Relaxed structures: P63mc BeO(11-20) on R-3 TiNb3O6(11-20)

3 cells of BeO(11-20) on 1 of TiNb3O6(11-20), with [1-10-1] along [1-10-1]; the film is strained by +4.5% and +3.0% in the plane and −1.2% along its normal. The learned potential PET-MAD placed the film on the substrate, for up to three pairs of terminations. DFT then relaxed up to 6 Å on each side of the interface, with the rest of the substrate held and the rest of the film rigid, and the same atoms of each slab alone.

The interface (72 Be, 36 Nb, 144 O and 12 Ti atoms), relaxed in r2SCAN+rVV10:
264
Lattice="6.6211 0 0 -2.814 9.9192 0 0 0 53.76" pbc="T T F"
O 2.512 0.909 6.616
O 1.617 8.69 6.89
Nb -0.182 9.089 7.501
O 5.279 1.693 7.787
Nb 3.208 1.742 8.211
O -2.184 9.149 8.259
Nb 2.32 9.608 8.425
O -0.492 7.216 8.582
O 1.321 2.225 8.879
Ti -0.485 2.444 9.344
Ti 4.434 7.396 9.418
O 2.553 7.796 9.463
O 4.136 2.78 9.838
Nb 1.523 0.353 9.853
Nb 0.635 8.173 10.095
O 6 0.802 10.227
O 4.378 5.816 10.414
O -0.228 3.726 10.723
Nb 3.983 0.871 10.836
O -1.42 8.397 10.808
Nb 4.492 4.095 11.524
O 2.092 1.29 11.572
O 0.537 6.533 11.627
O 1.296 9.048 11.897
O 2.55 4.132 12.22
Nb -1.512 6.695 12.24
Nb 0.425 4.649 12.456
O 4.376 2.223 12.56
O 3.193 7.095 12.808
Ti 2.365 2.249 13.157
Ti 1.442 7.67 13.157
O 0.615 2.825 13.507
Nb 3.376 5.268 13.846
O -0.58 7.708 13.755
Nb 5.327 3.217 14.104
O 1.246 5.788 14.09
O 2.501 0.842 14.389
O 3.274 3.381 14.687
O 1.723 8.639 14.738
Nb -0.699 5.839 14.792
O 3.988 6.239 15.529
Nb -0.212 9.04 15.475
O 5.251 1.579 15.579
O -0.597 4.118 15.878
Nb 3.197 1.743 16.163
O -2.157 9.091 16.177
Nb 2.335 9.611 16.421
O -0.33 7.17 16.512
O 1.289 2.135 16.76
Ti -0.461 2.71 17.109
Ti 4.268 7.209 17.109
O 2.518 7.784 17.459
O 4.138 2.749 17.707
Nb 1.473 0.308 17.798
O 5.964 0.829 18.042
Nb 0.61 8.176 18.056
O 4.404 5.801 18.34
O -1.444 8.341 18.639
Nb 4.019 0.879 18.744
O -0.181 3.68 18.69
Nb 4.506 4.08 19.427
O 2.084 1.28 19.481
O 0.533 6.538 19.531
O 1.306 9.078 19.83
O 2.561 4.131 20.129
Nb -1.52 6.703 20.115
Nb 0.431 4.651 20.373
O 4.387 2.211 20.464
O 3.193 7.095 20.712
Ti 2.365 2.249 21.061
Ti 1.442 7.67 21.061
O 0.615 2.825 21.41
Nb 3.376 5.268 21.75
O -0.58 7.708 21.659
Nb 5.327 3.217 22.008
O 1.246 5.788 21.994
O 2.501 0.842 22.292
O 3.274 3.381 22.591
O 1.723 8.639 22.642
Nb -0.699 5.839 22.696
O 3.988 6.239 23.433
Nb -0.212 9.04 23.379
O 5.251 1.579 23.483
O -0.597 4.118 23.782
Nb 3.197 1.743 24.067
O -2.157 9.091 24.081
Nb 2.335 9.611 24.325
O -0.33 7.17 24.416
O 1.289 2.135 24.664
Ti -0.461 2.71 25.013
Ti 4.268 7.209 25.013
O 2.521 7.787 25.361
O 4.138 2.745 25.607
Nb 1.472 0.31 25.71
O 5.971 0.831 25.946
Nb 0.599 8.176 25.941
O 4.411 5.8 26.233
O -1.444 8.345 26.546
O -0.193 3.689 26.578
Nb 4.022 0.869 26.654
Nb 4.512 4.085 27.321
O 2.132 1.231 27.432
O 0.538 6.482 27.359
O 1.31 9.076 27.748
O 2.522 4.129 27.96
Nb -1.561 6.694 28.038
O 4.384 2.192 28.327
Nb 0.396 4.603 28.293
O 3.161 7.076 28.642
Ti 1.302 7.493 28.754
Ti 2.356 2.493 28.851
O 0.566 2.7 29.2
O -0.419 7.599 29.558
Nb 3.403 5.313 29.774
O 1.258 5.743 29.841
Nb 5.304 3.188 29.944
O 3.268 3.3 30.37
Nb -0.716 5.811 30.683
O 4.051 6.437 31.255
O -0.268 3.901 31.378
O 5.169 1.516 32.635
Be 4.006 7.584 32.592
O 2.53 2.152 32.743
Be 0.5 4.34 32.733
O 2.012 4.827 32.712
O -1.095 8.201 32.7
O 2.884 8.761 32.662
Be 2.982 3.637 32.837
O -0.538 5.679 32.822
Be 6.144 0.302 32.864
Be 3.674 1.142 32.906
Be -0.103 7.125 33.077
O 0.708 0.536 33.939
Be 1.465 2.021 33.934
Be 5.401 2.598 33.891
O 4.217 3.851 33.895
Be 2.26 5.869 33.919
Be 1.872 8.633 33.926
Be -0.925 9.225 33.913
O 0.281 3.265 33.963
Be 4.934 5.372 33.973
O 3.772 6.565 33.958
O 1.113 7.185 34.024
O 0.634 9.884 33.952
Be 6.373 0.386 35.322
Be 3.641 0.933 35.325
O 5.175 1.625 35.286
O 2.462 2.186 35.315
Be 3.226 3.686 35.312
Be 0.5 4.235 35.307
O 2.041 4.919 35.312
O -0.678 5.5 35.326
Be 3.978 7.547 35.285
O -1.099 8.234 35.307
O 2.812 8.814 35.308
Be 0.099 7.001 35.376
O 0.734 0.538 36.627
Be 1.493 2.04 36.63
Be 5.385 2.587 36.617
O 0.298 3.271 36.63
O 4.21 3.841 36.619
Be 4.969 5.346 36.633
Be 2.25 5.887 36.627
O 3.777 6.58 36.626
Be 1.835 8.651 36.627
Be -0.906 9.197 36.624
O 0.633 9.883 36.63
O 1.075 7.15 36.651
Be 6.377 0.383 37.956
Be 3.645 0.933 37.956
O 5.186 1.62 37.955
O 2.471 2.187 37.956
Be 3.232 3.689 37.956
Be 0.5 4.239 37.956
O 2.041 4.926 37.955
O -0.674 5.494 37.956
Be 0.087 6.996 37.956
Be 3.976 7.546 37.956
O -1.104 8.233 37.955
O 2.803 8.8 37.956
O 0.734 0.534 39.284
Be 1.494 2.036 39.284
Be 5.383 2.586 39.284
O 0.303 3.273 39.283
O 4.21 3.84 39.284
Be 4.97 5.342 39.284
Be 2.238 5.893 39.284
O 3.779 6.58 39.283
O 1.065 7.147 39.284
Be 1.825 8.649 39.284
Be -0.907 9.199 39.284
O 0.634 9.886 39.283
Be 6.377 0.383 40.612
Be 3.645 0.933 40.612
O 5.186 1.62 40.612
O 2.471 2.187 40.612
Be 3.232 3.689 40.612
Be 0.5 4.239 40.612
O 2.041 4.926 40.612
O -0.674 5.494 40.612
Be 0.087 6.996 40.612
Be 3.976 7.546 40.612
O -1.104 8.233 40.612
O 2.803 8.8 40.612
O 0.734 0.534 41.94
Be 1.494 2.036 41.94
Be 5.383 2.586 41.94
O 0.303 3.273 41.94
O 4.21 3.84 41.94
Be 4.97 5.342 41.94
Be 2.238 5.893 41.94
O 3.779 6.58 41.94
O 1.065 7.147 41.94
Be 1.825 8.649 41.94
Be -0.907 9.199 41.94
O 0.634 9.886 41.94
Be 6.377 0.383 43.268
Be 3.645 0.933 43.268
O 5.186 1.62 43.268
O 2.471 2.187 43.268
Be 3.232 3.689 43.268
Be 0.5 4.239 43.268
O 2.041 4.926 43.268
O -0.674 5.494 43.268
Be 0.087 6.996 43.268
Be 3.976 7.546 43.268
O -1.104 8.233 43.268
O 2.803 8.8 43.268
O 0.731 0.532 44.583
Be 1.491 2.036 44.569
Be 5.385 2.589 44.57
O 0.303 3.276 44.584
O 4.207 3.839 44.583
Be 4.967 5.342 44.569
Be 2.24 5.895 44.57
O 3.779 6.583 44.584
O 1.062 7.145 44.583
Be 1.822 8.649 44.569
Be -0.905 9.201 44.57
O 0.634 9.889 44.584
O 5.182 1.615 45.949
O 2.476 2.19 45.947
O 2.037 4.921 45.949
O -0.669 5.496 45.947
O -1.108 8.227 45.949
O 2.807 8.803 45.947
Be 6.373 0.367 45.971
Be 3.662 0.939 45.972
Be 3.228 3.673 45.971
Be 0.517 4.246 45.972
Be 0.083 6.98 45.971
Be 3.993 7.552 45.972
Be 1.27 1.998 47.003
Be 5.434 2.808 47.006
Be 4.746 5.304 47.003
Be 2.289 6.115 47.006
Be 1.601 8.611 47.003
Be -0.856 9.421 47.006
O 0.821 0.527 47.174
O 0.303 3.186 47.174
O 4.297 3.833 47.174
O 3.779 6.492 47.174
O 1.152 7.14 47.174
O 0.634 9.798 47.174

The strained slab of P63mc BeO(11-20) alone (72 Be and 72 O atoms), relaxed in r2SCAN+rVV10:
144
Lattice="6.6211 0 0 -2.814 9.9192 0 0 0 28" pbc="T T F"
O 5.177 1.526 6.768
O 2.552 2.178 6.768
O 2.032 4.832 6.768
O -0.593 5.484 6.769
O -1.113 8.138 6.769
O 2.883 8.79 6.769
Be 6.145 0.34 6.933
Be 3.688 1.152 6.933
Be 3 3.646 6.933
Be 0.543 4.458 6.933
Be -0.145 6.952 6.933
Be 4.019 7.765 6.933
O 0.729 0.53 7.993
Be 1.484 2.013 7.965
Be 5.395 2.584 7.965
O 0.293 3.264 7.993
O 4.205 3.836 7.993
Be 4.96 5.319 7.965
Be 2.25 5.89 7.965
O 3.769 6.57 7.993
O 1.06 7.143 7.993
Be 1.815 8.626 7.965
Be -0.895 9.197 7.965
O 0.624 9.877 7.993
Be 6.372 0.375 9.373
Be 3.641 0.927 9.373
O 5.179 1.616 9.363
O 2.462 2.18 9.363
Be 3.227 3.682 9.373
Be 0.496 4.233 9.373
O 2.034 4.922 9.363
O -0.683 5.486 9.363
Be 0.082 6.988 9.373
Be 3.972 7.54 9.373
O -1.111 8.228 9.363
O 2.793 8.793 9.363
O 0.729 0.529 10.68
Be 1.491 2.029 10.677
Be 5.379 2.578 10.676
O 0.294 3.264 10.68
O 4.205 3.835 10.68
Be 4.966 5.335 10.677
Be 2.234 5.885 10.676
O 3.77 6.571 10.68
O 1.06 7.142 10.68
Be 1.821 8.642 10.677
Be -0.911 9.191 10.677
O 0.625 9.877 10.68
Be 6.37 0.377 12.006
Be 3.639 0.927 12.006
O 5.179 1.614 12.006
O 2.465 2.181 12.006
Be 3.225 3.683 12.006
Be 0.493 4.233 12.006
O 2.034 4.92 12.006
O -0.68 5.487 12.006
Be 0.08 6.989 12.006
Be 3.97 7.54 12.006
O -1.111 8.227 12.006
O 2.796 8.794 12.006
O 0.727 0.528 13.334
Be 1.487 2.03 13.334
Be 5.377 2.58 13.334
O 0.296 3.267 13.334
O 4.203 3.834 13.334
Be 4.963 5.336 13.334
Be 2.232 5.886 13.334
O 3.772 6.573 13.334
O 1.058 7.14 13.334
Be 1.818 8.643 13.334
Be -0.913 9.193 13.334
O 0.627 9.88 13.334
Be 6.37 0.377 14.663
Be 3.639 0.927 14.662
O 5.179 1.614 14.662
O 2.465 2.181 14.662
Be 3.225 3.683 14.663
Be 0.493 4.233 14.662
O 2.034 4.92 14.662
O -0.68 5.487 14.662
Be 0.08 6.989 14.663
Be 3.97 7.54 14.662
O -1.111 8.227 14.662
O 2.796 8.794 14.662
O 0.727 0.528 15.991
Be 1.487 2.03 15.991
Be 5.377 2.58 15.991
O 0.296 3.267 15.99
O 4.203 3.834 15.991
Be 4.963 5.336 15.991
Be 2.232 5.886 15.991
O 3.772 6.573 15.99
O 1.058 7.14 15.991
Be 1.818 8.643 15.991
Be -0.913 9.193 15.991
O 0.627 9.88 15.99
Be 6.37 0.377 17.319
Be 3.639 0.927 17.319
O 5.179 1.614 17.318
O 2.465 2.181 17.319
Be 3.225 3.683 17.319
Be 0.493 4.233 17.319
O 2.034 4.92 17.318
O -0.68 5.487 17.319
Be 0.08 6.989 17.319
Be 3.97 7.54 17.319
O -1.111 8.227 17.318
O 2.796 8.794 17.319
O 0.724 0.526 18.634
Be 1.485 2.03 18.619
Be 5.378 2.582 18.62
O 0.296 3.27 18.634
O 4.2 3.832 18.634
Be 4.961 5.336 18.619
Be 2.233 5.889 18.62
O 3.772 6.577 18.634
O 1.055 7.139 18.634
Be 1.815 8.642 18.619
Be -0.912 9.195 18.62
O 0.627 9.883 18.634
Be 6.366 0.361 20.022
Be 3.655 0.933 20.023
O 5.176 1.608 20
O 2.469 2.183 19.997
Be 3.221 3.667 20.022
Be 0.51 4.239 20.023
O 2.031 4.915 20
O -0.676 5.49 19.997
Be 0.076 6.973 20.022
Be 3.986 7.546 20.023
O -1.115 8.221 20
O 2.8 8.796 19.997
Be 1.264 1.991 21.053
Be 5.427 2.802 21.057
Be 4.74 5.298 21.053
Be 2.282 6.109 21.057
Be 1.595 8.604 21.053
Be -0.863 9.415 21.057
O 0.814 0.521 21.224
O 0.297 3.179 21.224
O 4.29 3.827 21.224
O 3.773 6.486 21.224
O 1.145 7.133 21.224
O 0.628 9.792 21.224
